Relaxed structures from a DFT study of an adlayer of SiCl on Si-terminated NiSi2(111)

They can include metastable forms and reference structures, such as a clean host or a free molecule. Learned potentials proposed many of the starting structures, and made any amorphous part.

A slab (ClNi36Si73), relaxed in rev-vdW-DF2 with the first 54 atoms held:
110
Lattice="11.5344 0 0 -5.7672 9.9891 0 0 0 30" pbc="T T F"
Si 0 2.22 6
Si 3.845 2.22 6
Si 7.69 2.22 6
Si -1.922 5.55 6
Si 1.922 5.55 6
Si 5.767 5.55 6
Si -3.845 8.879 6
Si 0 8.879 6
Si 3.845 8.879 6
Ni 1.922 1.11 6.785
Ni 5.767 1.11 6.785
Ni 9.612 1.11 6.785
Ni 0 4.44 6.785
Ni 3.845 4.44 6.785
Ni 7.69 4.44 6.785
Ni -1.922 7.769 6.785
Ni 1.922 7.769 6.785
Ni 5.767 7.769 6.785
Si 0 0 7.57
Si 3.845 0 7.57
Si 7.69 0 7.57
Si -1.922 3.33 7.57
Si 1.922 3.33 7.57
Si 5.767 3.33 7.57
Si -3.845 6.659 7.57
Si 0 6.659 7.57
Si 3.845 6.659 7.57
Si 1.922 1.11 9.139
Si 5.767 1.11 9.139
Si 9.612 1.11 9.139
Si 0 4.44 9.139
Si 3.845 4.44 9.139
Si 7.69 4.44 9.139
Si -1.922 7.769 9.139
Si 1.922 7.769 9.139
Si 5.767 7.769 9.139
Ni 0 0 9.924
Ni 3.845 0 9.924
Ni 7.69 0 9.924
Ni -1.922 3.33 9.924
Ni 1.922 3.33 9.924
Ni 5.767 3.33 9.924
Ni -3.845 6.659 9.924
Ni 0 6.659 9.924
Ni 3.845 6.659 9.924
Si 0 2.22 10.709
Si 3.845 2.22 10.709
Si 7.69 2.22 10.709
Si -1.922 5.55 10.709
Si 1.922 5.55 10.709
Si 5.767 5.55 10.709
Si -3.845 8.879 10.709
Si 0 8.879 10.709
Si 3.845 8.879 10.709
Si -1.893 3.31 12.275
Si 1.953 3.307 12.276
Si 5.803 3.316 12.276
Si 0.028 6.641 12.276
Si 3.876 6.64 12.277
Si -3.812 6.653 12.272
Si -5.726 9.965 12.271
Si -1.883 9.975 12.271
Si 1.959 9.969 12.275
Ni 0.035 2.186 13.048
Ni -1.9 5.536 13.048
Ni 3.881 2.201 13.055
Ni 7.722 2.198 13.059
Ni 1.954 5.528 13.069
Ni 5.806 5.541 13.06
Ni -3.793 8.869 13.089
Ni 0.035 8.858 13.057
Ni 3.889 8.856 13.061
Si 0.023 4.411 13.816
Si 3.887 4.42 13.841
Si 1.963 7.752 13.845
Si 1.964 1.101 13.885
Si 5.801 1.085 13.858
Si 9.652 1.087 13.856
Si 7.727 4.42 13.857
Si -1.873 7.745 13.888
Si 5.814 7.756 13.868
Si 0.064 2.173 15.435
Si 3.929 2.179 15.44
Si 7.749 2.191 15.438
Si -1.877 5.534 15.437
Si 1.963 5.509 15.446
Si 5.814 5.529 15.445
Si 3.902 8.835 15.445
Si 0.062 8.877 15.441
Si -3.764 8.865 15.479
Ni 0.004 4.379 16.091
Ni 3.897 4.406 16.131
Ni 1.974 7.734 16.137
Ni 1.996 1.105 16.207
Ni 5.844 1.09 16.168
Ni 9.671 1.065 16.16
Ni 7.735 4.418 16.163
Ni -1.838 7.743 16.207
Ni 5.839 7.748 16.172
Si -1.896 3.284 16.872
Si 5.808 3.313 16.894
Si -3.773 6.633 16.898
Si 3.895 6.625 16.92
Si 1.982 9.94 16.898
Si -5.701 9.972 16.896
Si -1.845 9.971 16.93
Si 1.975 3.338 16.986
Si 0.084 6.609 16.987
Si 0.78 4.832 18.418
Cl -0.483 4.105 19.938

A slab (ClNi36Si73), relaxed in rev-vdW-DF2 with the first 54 atoms held:
110
Lattice="11.5344 0 0 -5.7672 9.9891 0 0 0 30" pbc="T T F"
Si 0 2.22 6
Si 3.845 2.22 6
Si 7.69 2.22 6
Si -1.922 5.55 6
Si 1.922 5.55 6
Si 5.767 5.55 6
Si -3.845 8.879 6
Si 0 8.879 6
Si 3.845 8.879 6
Ni 1.922 1.11 6.785
Ni 5.767 1.11 6.785
Ni 9.612 1.11 6.785
Ni 0 4.44 6.785
Ni 3.845 4.44 6.785
Ni 7.69 4.44 6.785
Ni -1.922 7.769 6.785
Ni 1.922 7.769 6.785
Ni 5.767 7.769 6.785
Si 0 0 7.57
Si 3.845 0 7.57
Si 7.69 0 7.57
Si -1.922 3.33 7.57
Si 1.922 3.33 7.57
Si 5.767 3.33 7.57
Si -3.845 6.659 7.57
Si 0 6.659 7.57
Si 3.845 6.659 7.57
Si 1.922 1.11 9.139
Si 5.767 1.11 9.139
Si 9.612 1.11 9.139
Si 0 4.44 9.139
Si 3.845 4.44 9.139
Si 7.69 4.44 9.139
Si -1.922 7.769 9.139
Si 1.922 7.769 9.139
Si 5.767 7.769 9.139
Ni 0 0 9.924
Ni 3.845 0 9.924
Ni 7.69 0 9.924
Ni -1.922 3.33 9.924
Ni 1.922 3.33 9.924
Ni 5.767 3.33 9.924
Ni -3.845 6.659 9.924
Ni 0 6.659 9.924
Ni 3.845 6.659 9.924
Si 0 2.22 10.709
Si 3.845 2.22 10.709
Si 7.69 2.22 10.709
Si -1.922 5.55 10.709
Si 1.922 5.55 10.709
Si 5.767 5.55 10.709
Si -3.845 8.879 10.709
Si 0 8.879 10.709
Si 3.845 8.879 10.709
Si -1.891 3.329 12.27
Si 1.969 3.322 12.275
Si 5.782 3.321 12.272
Si -3.811 6.642 12.281
Si 0.031 6.642 12.281
Si 3.875 6.623 12.275
Si -5.72 9.962 12.272
Si -1.89 9.969 12.281
Si 1.938 9.961 12.27
Ni 0.062 2.217 13.04
Ni 7.693 2.218 13.036
Ni 3.878 8.826 13.04
Ni 3.878 2.199 13.079
Ni -1.888 5.531 13.066
Ni 1.954 5.531 13.082
Ni 5.802 5.531 13.079
Ni -3.809 8.859 13.065
Ni 0.034 8.858 13.066
Si 9.644 1.091 13.595
Si 1.962 1.085 13.876
Si 5.8 1.086 13.878
Si 0.036 4.422 13.88
Si 3.88 4.42 13.883
Si 7.727 4.423 13.878
Si -1.885 7.748 13.875
Si 1.955 7.746 13.88
Si 5.808 7.747 13.876
Si 0.076 2.199 15.431
Si 7.729 2.197 15.428
Si 3.9 8.823 15.431
Si 3.9 2.18 15.472
Si -1.866 5.531 15.462
Si 1.969 5.522 15.474
Si 5.829 5.522 15.472
Si -3.778 8.841 15.464
Si 0.044 8.84 15.462
Ni 9.671 1.076 15.767
Ni 1.968 1.07 16.189
Ni 5.835 1.069 16.191
Ni 0.044 4.401 16.194
Ni 3.901 4.407 16.186
Ni 7.759 4.401 16.191
Ni -1.867 7.737 16.182
Ni 5.825 7.75 16.189
Ni 1.978 7.751 16.194
Si 1.969 3.292 16.924
Si 5.833 3.292 16.92
Si -3.792 6.626 16.92
Si 0.055 6.628 16.924
Si 3.9 6.638 16.924
Si -1.867 9.96 16.92
Si 7.837 0.022 16.983
Si 11.499 0.02 16.982
Si 9.667 3.19 16.983
Si 9.666 1.077 18.204
Cl 9.674 1.069 20.291

A slab (Cl2Ni36Si74), relaxed in rev-vdW-DF2 with the first 54 atoms held:
112
Lattice="11.5344 0 0 -5.7672 9.9891 0 0 0 30" pbc="T T F"
Si 0 2.22 6
Si 3.845 2.22 6
Si 7.69 2.22 6
Si -1.922 5.55 6
Si 1.922 5.55 6
Si 5.767 5.55 6
Si -3.845 8.879 6
Si 0 8.879 6
Si 3.845 8.879 6
Ni 1.922 1.11 6.785
Ni 5.767 1.11 6.785
Ni 9.612 1.11 6.785
Ni 0 4.44 6.785
Ni 3.845 4.44 6.785
Ni 7.69 4.44 6.785
Ni -1.922 7.769 6.785
Ni 1.922 7.769 6.785
Ni 5.767 7.769 6.785
Si 0 0 7.57
Si 3.845 0 7.57
Si 7.69 0 7.57
Si -1.922 3.33 7.57
Si 1.922 3.33 7.57
Si 5.767 3.33 7.57
Si -3.845 6.659 7.57
Si 0 6.659 7.57
Si 3.845 6.659 7.57
Si 1.922 1.11 9.139
Si 5.767 1.11 9.139
Si 9.612 1.11 9.139
Si 0 4.44 9.139
Si 3.845 4.44 9.139
Si 7.69 4.44 9.139
Si -1.922 7.769 9.139
Si 1.922 7.769 9.139
Si 5.767 7.769 9.139
Ni 0 0 9.924
Ni 3.845 0 9.924
Ni 7.69 0 9.924
Ni -1.922 3.33 9.924
Ni 1.922 3.33 9.924
Ni 5.767 3.33 9.924
Ni -3.845 6.659 9.924
Ni 0 6.659 9.924
Ni 3.845 6.659 9.924
Si 0 2.22 10.709
Si 3.845 2.22 10.709
Si 7.69 2.22 10.709
Si -1.922 5.55 10.709
Si 1.922 5.55 10.709
Si 5.767 5.55 10.709
Si -3.845 8.879 10.709
Si 0 8.879 10.709
Si 3.845 8.879 10.709
Si -1.897 3.305 12.264
Si 1.954 3.309 12.275
Si 5.797 3.311 12.273
Si -3.812 6.65 12.268
Si 0.029 6.643 12.275
Si 3.88 6.641 12.273
Si -5.726 9.965 12.267
Si -1.883 9.975 12.286
Si 1.953 9.968 12.273
Ni 0.03 2.191 13.043
Ni -1.898 5.527 13.042
Ni 3.874 2.213 13.082
Ni 7.72 2.197 13.06
Ni 1.958 5.533 13.072
Ni 5.808 5.535 13.056
Ni -3.802 8.862 13.08
Ni 0.043 8.851 13.083
Ni 3.888 8.861 13.055
Si 9.645 1.089 13.846
Si 0.027 4.412 13.81
Si 7.727 4.414 13.844
Si 1.957 1.095 13.866
Si 5.799 1.086 13.858
Si 3.893 4.429 13.86
Si -1.88 7.741 13.868
Si 1.975 7.755 13.861
Si 5.812 7.753 13.858
Si 0.017 2.166 15.408
Si 7.733 2.184 15.43
Si -1.907 5.499 15.409
Si 1.956 5.506 15.422
Si 5.855 5.53 15.424
Si 3.925 8.871 15.421
Si 3.881 2.211 15.478
Si 0.065 8.822 15.478
Si -3.764 8.864 15.464
Ni 0.035 4.396 16.094
Ni 1.965 1.093 16.177
Ni 5.801 1.068 16.159
Ni 9.648 1.078 16.163
Ni 7.736 4.392 16.161
Ni 3.922 4.461 16.187
Ni -1.861 7.72 16.178
Ni 2.034 7.732 16.188
Ni 5.857 7.757 16.171
Si 7.736 0.003 16.895
Si -1.859 3.304 16.888
Si 5.848 3.277 16.902
Si -3.773 6.616 16.919
Si -1.881 9.948 16.943
Si -5.716 9.979 16.913
Si 1.893 3.271 16.965
Si -0.009 6.569 16.966
Si 3.998 6.687 16.953
Si 3.072 4.774 18.343
Si 1.883 6.839 18.345
Cl 4.036 4.31 20.114
Cl 1.957 7.9 20.119

A slab (Cl2Ni36Si74), relaxed in rev-vdW-DF2 with the first 54 atoms held:
112
Lattice="11.5344 0 0 -5.7672 9.9891 0 0 0 30" pbc="T T F"
Si 0 2.22 6
Si 3.845 2.22 6
Si 7.69 2.22 6
Si -1.922 5.55 6
Si 1.922 5.55 6
Si 5.767 5.55 6
Si -3.845 8.879 6
Si 0 8.879 6
Si 3.845 8.879 6
Ni 1.922 1.11 6.785
Ni 5.767 1.11 6.785
Ni 9.612 1.11 6.785
Ni 0 4.44 6.785
Ni 3.845 4.44 6.785
Ni 7.69 4.44 6.785
Ni -1.922 7.769 6.785
Ni 1.922 7.769 6.785
Ni 5.767 7.769 6.785
Si 0 0 7.57
Si 3.845 0 7.57
Si 7.69 0 7.57
Si -1.922 3.33 7.57
Si 1.922 3.33 7.57
Si 5.767 3.33 7.57
Si -3.845 6.659 7.57
Si 0 6.659 7.57
Si 3.845 6.659 7.57
Si 1.922 1.11 9.139
Si 5.767 1.11 9.139
Si 9.612 1.11 9.139
Si 0 4.44 9.139
Si 3.845 4.44 9.139
Si 7.69 4.44 9.139
Si -1.922 7.769 9.139
Si 1.922 7.769 9.139
Si 5.767 7.769 9.139
Ni 0 0 9.924
Ni 3.845 0 9.924
Ni 7.69 0 9.924
Ni -1.922 3.33 9.924
Ni 1.922 3.33 9.924
Ni 5.767 3.33 9.924
Ni -3.845 6.659 9.924
Ni 0 6.659 9.924
Ni 3.845 6.659 9.924
Si 0 2.22 10.709
Si 3.845 2.22 10.709
Si 7.69 2.22 10.709
Si -1.922 5.55 10.709
Si 1.922 5.55 10.709
Si 5.767 5.55 10.709
Si -3.845 8.879 10.709
Si 0 8.879 10.709
Si 3.845 8.879 10.709
Si -1.88 3.316 12.279
Si 1.94 3.33 12.275
Si 5.798 3.331 12.273
Si -3.823 6.646 12.287
Si 0.022 6.618 12.281
Si 3.873 6.659 12.282
Si -5.727 9.977 12.279
Si -1.902 9.961 12.274
Si 1.98 9.95 12.272
Ni 3.85 2.221 13.031
Ni 7.748 2.196 13.024
Ni 5.783 5.54 13.046
Ni 0.044 8.824 13.03
Ni 0.033 2.206 13.072
Ni -1.907 5.522 13.09
Ni 1.956 5.544 13.076
Ni -3.813 8.864 13.056
Ni 3.9 8.875 13.1
Si 5.798 1.088 13.601
Si 7.698 4.408 13.843
Si 1.955 1.09 13.872
Si 9.657 1.104 13.915
Si 0.035 4.424 13.876
Si 3.875 4.428 13.878
Si -1.887 7.75 13.861
Si 5.819 7.746 13.909
Si 1.977 7.756 13.891
Si 3.9 2.195 15.417
Si 7.771 2.165 15.419
Si 5.807 5.548 15.446
Si 0.075 8.795 15.423
Si 0.089 2.177 15.469
Si -1.903 5.5 15.477
Si 1.976 5.534 15.474
Si -3.775 8.87 15.455
Si 3.95 8.859 15.512
Ni 5.831 1.041 15.774
Ni 7.647 4.343 16.124
Ni 2.016 1.081 16.187
Ni 9.678 1.109 16.248
Ni 0.05 4.413 16.168
Ni 3.901 4.405 16.191
Ni -1.855 7.739 16.154
Ni 5.874 7.739 16.232
Ni 2.015 7.757 16.203
Si 1.97 3.305 16.924
Si 3.924 6.624 16.941
Si 7.67 0.029 16.992
Si 5.779 3.169 16.971
Si -1.871 3.338 17.036
Si -3.74 6.628 17.015
Si 0.06 6.649 16.955
Si -5.678 9.974 16.973
Si -1.786 9.984 16.978
Si 5.806 1.064 18.201
Si 8.35 4.792 18.375
Cl 7.195 4.273 20.028
Cl 5.752 0.93 20.28

A slab (Cl4Ni36Si76), relaxed in rev-vdW-DF2 with the first 54 atoms held:
116
Lattice="11.5344 0 0 -5.7672 9.9891 0 0 0 30" pbc="T T F"
Si 0 2.22 6
Si 3.845 2.22 6
Si 7.69 2.22 6
Si -1.922 5.55 6
Si 1.922 5.55 6
Si 5.767 5.55 6
Si -3.845 8.879 6
Si 0 8.879 6
Si 3.845 8.879 6
Ni 1.922 1.11 6.785
Ni 5.767 1.11 6.785
Ni 9.612 1.11 6.785
Ni 0 4.44 6.785
Ni 3.845 4.44 6.785
Ni 7.69 4.44 6.785
Ni -1.922 7.769 6.785
Ni 1.922 7.769 6.785
Ni 5.767 7.769 6.785
Si 0 0 7.57
Si 3.845 0 7.57
Si 7.69 0 7.57
Si -1.922 3.33 7.57
Si 1.922 3.33 7.57
Si 5.767 3.33 7.57
Si -3.845 6.659 7.57
Si 0 6.659 7.57
Si 3.845 6.659 7.57
Si 1.922 1.11 9.139
Si 5.767 1.11 9.139
Si 9.612 1.11 9.139
Si 0 4.44 9.139
Si 3.845 4.44 9.139
Si 7.69 4.44 9.139
Si -1.922 7.769 9.139
Si 1.922 7.769 9.139
Si 5.767 7.769 9.139
Ni 0 0 9.924
Ni 3.845 0 9.924
Ni 7.69 0 9.924
Ni -1.922 3.33 9.924
Ni 1.922 3.33 9.924
Ni 5.767 3.33 9.924
Ni -3.845 6.659 9.924
Ni 0 6.659 9.924
Ni 3.845 6.659 9.924
Si 0 2.22 10.709
Si 3.845 2.22 10.709
Si 7.69 2.22 10.709
Si -1.922 5.55 10.709
Si 1.922 5.55 10.709
Si 5.767 5.55 10.709
Si -3.845 8.879 10.709
Si 0 8.879 10.709
Si 3.845 8.879 10.709
Si -1.892 3.312 12.281
Si 1.947 3.308 12.275
Si 5.8 3.306 12.265
Si -3.815 6.649 12.271
Si 0.022 6.643 12.276
Si 3.868 6.64 12.265
Si -5.731 9.969 12.272
Si -1.885 9.977 12.284
Si 1.946 9.979 12.266
Ni 5.799 5.527 13.03
Ni 3.869 8.866 13.032
Ni 0.034 2.182 13.068
Ni 3.876 2.215 13.075
Ni 7.722 2.203 13.077
Ni -1.909 5.544 13.067
Ni 1.951 5.532 13.07
Ni -3.802 8.867 13.09
Ni 0.042 8.859 13.075
Si 0.019 4.412 13.81
Si 3.885 4.434 13.845
Si 5.793 7.746 13.804
Si 1.971 7.752 13.844
Si 1.967 1.102 13.883
Si 5.799 1.094 13.862
Si 9.645 1.087 13.861
Si 7.719 4.422 13.858
Si -1.873 7.755 13.883
Si 0.016 2.14 15.45
Si 3.897 2.242 15.448
Si -1.935 5.519 15.45
Si 1.937 5.504 15.412
Si 5.806 5.511 15.379
Si -3.783 8.859 15.438
Si 3.878 8.854 15.382
Si 7.749 2.199 15.453
Si 0.093 8.835 15.451
Ni 0.007 4.386 16.089
Ni 5.832 7.749 16.087
Ni 2.013 1.094 16.225
Ni 5.821 1.088 16.173
Ni 9.644 1.061 16.186
Ni 7.709 4.409 16.183
Ni 3.901 4.47 16.188
Ni 2.023 7.722 16.184
Ni -1.839 7.768 16.224
Si -1.878 3.298 16.946
Si 5.831 3.296 16.921
Si 0.013 6.555 16.947
Si 4 6.695 16.949
Si 1.974 9.981 16.929
Si 3.978 0.02 16.991
Si 1.883 3.302 16.951
Si 7.654 6.583 16.979
Si 5.727 9.91 16.983
Si 3.057 4.774 18.347
Si 1.876 6.839 18.347
Si 1.841 0.163 18.365
Si -2.736 8.094 18.365
Cl 1.883 1.209 20.146
Cl 4.054 4.336 20.104
Cl -1.807 7.606 20.145
Cl 1.983 7.914 20.108

A slab (Cl4Ni36Si76), relaxed in rev-vdW-DF2 with the first 54 atoms held:
116
Lattice="11.5344 0 0 -5.7672 9.9891 0 0 0 30" pbc="T T F"
Si 0 2.22 6
Si 3.845 2.22 6
Si 7.69 2.22 6
Si -1.922 5.55 6
Si 1.922 5.55 6
Si 5.767 5.55 6
Si -3.845 8.879 6
Si 0 8.879 6
Si 3.845 8.879 6
Ni 1.922 1.11 6.785
Ni 5.767 1.11 6.785
Ni 9.612 1.11 6.785
Ni 0 4.44 6.785
Ni 3.845 4.44 6.785
Ni 7.69 4.44 6.785
Ni -1.922 7.769 6.785
Ni 1.922 7.769 6.785
Ni 5.767 7.769 6.785
Si 0 0 7.57
Si 3.845 0 7.57
Si 7.69 0 7.57
Si -1.922 3.33 7.57
Si 1.922 3.33 7.57
Si 5.767 3.33 7.57
Si -3.845 6.659 7.57
Si 0 6.659 7.57
Si 3.845 6.659 7.57
Si 1.922 1.11 9.139
Si 5.767 1.11 9.139
Si 9.612 1.11 9.139
Si 0 4.44 9.139
Si 3.845 4.44 9.139
Si 7.69 4.44 9.139
Si -1.922 7.769 9.139
Si 1.922 7.769 9.139
Si 5.767 7.769 9.139
Ni 0 0 9.924
Ni 3.845 0 9.924
Ni 7.69 0 9.924
Ni -1.922 3.33 9.924
Ni 1.922 3.33 9.924
Ni 5.767 3.33 9.924
Ni -3.845 6.659 9.924
Ni 0 6.659 9.924
Ni 3.845 6.659 9.924
Si 0 2.22 10.709
Si 3.845 2.22 10.709
Si 7.69 2.22 10.709
Si -1.922 5.55 10.709
Si 1.922 5.55 10.709
Si 5.767 5.55 10.709
Si -3.845 8.879 10.709
Si 0 8.879 10.709
Si 3.845 8.879 10.709
Si -1.897 3.299 12.286
Si 1.958 3.31 12.271
Si 5.801 3.316 12.289
Si -3.813 6.633 12.266
Si 0.01 6.634 12.261
Si 3.87 6.649 12.268
Si -5.735 9.976 12.274
Si -1.896 9.974 12.268
Si 1.945 9.976 12.277
Ni 1.937 5.534 13.019
Ni 0.014 8.854 13.039
Ni 0.053 2.202 13.075
Ni 3.88 2.196 13.089
Ni 7.712 2.191 13.1
Ni -1.898 5.517 13.078
Ni 5.794 5.551 13.056
Ni -3.808 8.854 13.054
Ni 3.878 8.871 13.071
Si 3.869 4.438 13.822
Si 1.947 7.746 13.796
Si 1.964 1.076 13.873
Si 5.8 1.069 13.883
Si 9.66 1.104 13.858
Si 0.036 4.418 13.863
Si 7.705 4.417 13.867
Si -1.89 7.733 13.853
Si 5.803 7.759 13.851
Si 3.911 2.221 15.44
Si 1.928 5.534 15.37
Si 5.785 5.579 15.433
Si -3.78 8.812 15.406
Si 0.006 8.79 15.395
Si 3.869 8.844 15.414
Si 0.099 2.22 15.456
Si 7.721 2.16 15.502
Si -1.891 5.473 15.454
Ni 3.871 4.436 16.107
Ni 1.955 7.735 16.085
Ni 2.027 1.04 16.209
Ni 5.788 1.009 16.219
Ni 9.713 1.093 16.18
Ni 0.05 4.41 16.187
Ni 7.689 4.389 16.176
Ni -1.889 7.677 16.177
Ni 5.816 7.783 16.196
Si 0.109 0.004 16.925
Si -3.796 6.589 16.925
Si 0.075 6.621 16.925
Si 1.932 9.889 16.944
Si -1.885 3.337 16.955
Si 1.979 3.413 17.01
Si 5.77 3.389 16.993
Si 3.79 6.581 16.971
Si -1.869 9.817 16.986
Si 9.564 0.187 18.348
Si 2.703 1.624 18.363
Si 5.074 1.607 18.362
Si 4.949 8.093 18.351
Cl 1.838 1.023 20.14
Cl 5.934 1.026 20.149
Cl 9.646 1.232 20.125
Cl 5.923 7.604 20.108

A slab (Cl4Ni36Si76), relaxed in rev-vdW-DF2 with the first 54 atoms held:
116
Lattice="11.5344 0 0 -5.7672 9.9891 0 0 0 30" pbc="T T F"
Si 0 2.22 6
Si 3.845 2.22 6
Si 7.69 2.22 6
Si -1.922 5.55 6
Si 1.922 5.55 6
Si 5.767 5.55 6
Si -3.845 8.879 6
Si 0 8.879 6
Si 3.845 8.879 6
Ni 1.922 1.11 6.785
Ni 5.767 1.11 6.785
Ni 9.612 1.11 6.785
Ni 0 4.44 6.785
Ni 3.845 4.44 6.785
Ni 7.69 4.44 6.785
Ni -1.922 7.769 6.785
Ni 1.922 7.769 6.785
Ni 5.767 7.769 6.785
Si 0 0 7.57
Si 3.845 0 7.57
Si 7.69 0 7.57
Si -1.922 3.33 7.57
Si 1.922 3.33 7.57
Si 5.767 3.33 7.57
Si -3.845 6.659 7.57
Si 0 6.659 7.57
Si 3.845 6.659 7.57
Si 1.922 1.11 9.139
Si 5.767 1.11 9.139
Si 9.612 1.11 9.139
Si 0 4.44 9.139
Si 3.845 4.44 9.139
Si 7.69 4.44 9.139
Si -1.922 7.769 9.139
Si 1.922 7.769 9.139
Si 5.767 7.769 9.139
Ni 0 0 9.924
Ni 3.845 0 9.924
Ni 7.69 0 9.924
Ni -1.922 3.33 9.924
Ni 1.922 3.33 9.924
Ni 5.767 3.33 9.924
Ni -3.845 6.659 9.924
Ni 0 6.659 9.924
Ni 3.845 6.659 9.924
Si 0 2.22 10.709
Si 3.845 2.22 10.709
Si 7.69 2.22 10.709
Si -1.922 5.55 10.709
Si 1.922 5.55 10.709
Si 5.767 5.55 10.709
Si -3.845 8.879 10.709
Si 0 8.879 10.709
Si 3.845 8.879 10.709
Si -1.896 3.304 12.287
Si 1.947 3.315 12.277
Si 5.792 3.324 12.275
Si -3.809 6.622 12.288
Si 0.018 6.632 12.271
Si 3.875 6.653 12.268
Si -5.729 9.972 12.266
Si -1.9 9.97 12.266
Si 1.952 9.986 12.263
Ni 0.026 8.86 13.019
Ni 3.879 8.876 13.038
Ni 0.046 2.194 13.075
Ni 3.871 2.199 13.065
Ni 7.697 2.203 13.076
Ni -1.875 5.509 13.101
Ni 1.948 5.539 13.059
Ni 5.78 5.538 13.074
Ni -3.808 8.851 13.062
Si 5.795 1.074 13.849
Si 9.635 1.107 13.845
Si 1.956 7.767 13.789
Si 1.959 1.071 13.87
Si 0.048 4.399 13.904
Si 3.867 4.42 13.862
Si 7.711 4.42 13.87
Si -1.883 7.734 13.857
Si 5.793 7.759 13.852
Si 3.901 2.191 15.401
Si 1.962 5.578 15.406
Si -3.8 8.793 15.433
Si 0.051 8.864 15.361
Si 3.894 8.93 15.389
Si 0.053 2.163 15.455
Si 7.702 2.2 15.467
Si -1.851 5.473 15.506
Si 5.788 5.576 15.456
Ni 1.973 7.79 16.07
Ni 2.002 1.021 16.197
Ni 5.773 1.033 16.186
Ni 9.645 1.128 16.154
Ni 0.115 4.358 16.249
Ni 3.849 4.394 16.191
Ni 7.709 4.428 16.171
Ni -1.861 7.692 16.161
Ni 5.798 7.777 16.168
Si 3.887 6.774 16.939
Si 1.995 9.945 16.91
Si 5.755 9.955 16.941
Si 1.998 3.241 17.003
Si 9.612 3.303 16.992
Si 5.821 3.37 16.959
Si -3.818 6.634 16.981
Si 0.07 6.74 16.968
Si -1.859 9.807 16.962
Si 3.175 5.09 18.349
Si 2.762 1.446 18.392
Si 5.13 1.628 18.354
Si 0.796 5.054 18.385
Cl 6.061 0.999 20.09
Cl 4.076 4.531 20.128
Cl 1.864 0.853 20.151
Cl -0.05 4.484 20.18

A slab (Cl4Ni36Si76), relaxed in rev-vdW-DF2 with the first 54 atoms held:
116
Lattice="11.5344 0 0 -5.7672 9.9891 0 0 0 30" pbc="T T F"
Si 0 2.22 6
Si 3.845 2.22 6
Si 7.69 2.22 6
Si -1.922 5.55 6
Si 1.922 5.55 6
Si 5.767 5.55 6
Si -3.845 8.879 6
Si 0 8.879 6
Si 3.845 8.879 6
Ni 1.922 1.11 6.785
Ni 5.767 1.11 6.785
Ni 9.612 1.11 6.785
Ni 0 4.44 6.785
Ni 3.845 4.44 6.785
Ni 7.69 4.44 6.785
Ni -1.922 7.769 6.785
Ni 1.922 7.769 6.785
Ni 5.767 7.769 6.785
Si 0 0 7.57
Si 3.845 0 7.57
Si 7.69 0 7.57
Si -1.922 3.33 7.57
Si 1.922 3.33 7.57
Si 5.767 3.33 7.57
Si -3.845 6.659 7.57
Si 0 6.659 7.57
Si 3.845 6.659 7.57
Si 1.922 1.11 9.139
Si 5.767 1.11 9.139
Si 9.612 1.11 9.139
Si 0 4.44 9.139
Si 3.845 4.44 9.139
Si 7.69 4.44 9.139
Si -1.922 7.769 9.139
Si 1.922 7.769 9.139
Si 5.767 7.769 9.139
Ni 0 0 9.924
Ni 3.845 0 9.924
Ni 7.69 0 9.924
Ni -1.922 3.33 9.924
Ni 1.922 3.33 9.924
Ni 5.767 3.33 9.924
Ni -3.845 6.659 9.924
Ni 0 6.659 9.924
Ni 3.845 6.659 9.924
Si 0 2.22 10.709
Si 3.845 2.22 10.709
Si 7.69 2.22 10.709
Si -1.922 5.55 10.709
Si 1.922 5.55 10.709
Si 5.767 5.55 10.709
Si -3.845 8.879 10.709
Si 0 8.879 10.709
Si 3.845 8.879 10.709
Si -1.895 3.301 12.286
Si 1.946 3.316 12.279
Si 5.804 3.317 12.268
Si -3.804 6.648 12.27
Si 0.017 6.642 12.268
Si 3.878 6.653 12.268
Si -5.747 9.979 12.285
Si -1.899 9.97 12.267
Si 1.952 9.975 12.274
Ni 3.881 2.193 13.046
Ni 1.943 5.55 13.05
Ni 5.812 5.544 13.025
Ni 0.023 8.86 13.048
Ni 0.044 2.211 13.095
Ni 7.703 2.195 13.077
Ni -1.889 5.52 13.075
Ni -3.817 8.87 13.073
Ni 3.863 8.854 13.077
Si 3.883 4.428 13.788
Si 1.961 1.095 13.893
Si 5.799 1.079 13.862
Si 9.642 1.09 13.854
Si 0.038 4.424 13.894
Si 7.717 4.41 13.856
Si -1.9 7.742 13.857
Si 1.945 7.759 13.861
Si 5.79 7.753 13.856
Si 3.927 2.196 15.39
Si 1.988 5.549 15.393
Si 5.858 5.547 15.378
Si -3.841 8.844 15.449
Si 0.035 8.843 15.393
Si 0.065 2.201 15.49
Si 7.71 2.176 15.469
Si -1.906 5.48 15.45
Si 3.869 8.835 15.466
Ni 9.669 1.085 16.14
Ni 3.91 4.422 16.06
Ni 5.78 1.026 16.203
Ni 2.007 1.093 16.229
Ni 0.074 4.436 16.231
Ni 7.724 4.388 16.171
Ni -1.919 7.709 16.162
Ni 1.91 7.74 16.2
Ni 5.795 7.739 16.17
Si 2.004 9.979 16.947
Si 9.628 3.278 16.971
Si 2.093 3.369 17.024
Si 5.801 3.404 16.969
Si 3.972 6.572 16.966
Si 7.69 6.602 16.96
Si -0.056 6.701 16.986
Si -1.867 9.825 16.985
Si 5.779 9.942 16.967
Si 2.775 1.494 18.388
Si 5.136 1.647 18.362
Si 0.827 4.889 18.391
Si 2.118 6.874 18.366
Cl 6.05 1.117 20.136
Cl 2.108 7.933 20.138
Cl 1.876 0.973 20.169
Cl -0.092 4.39 20.169
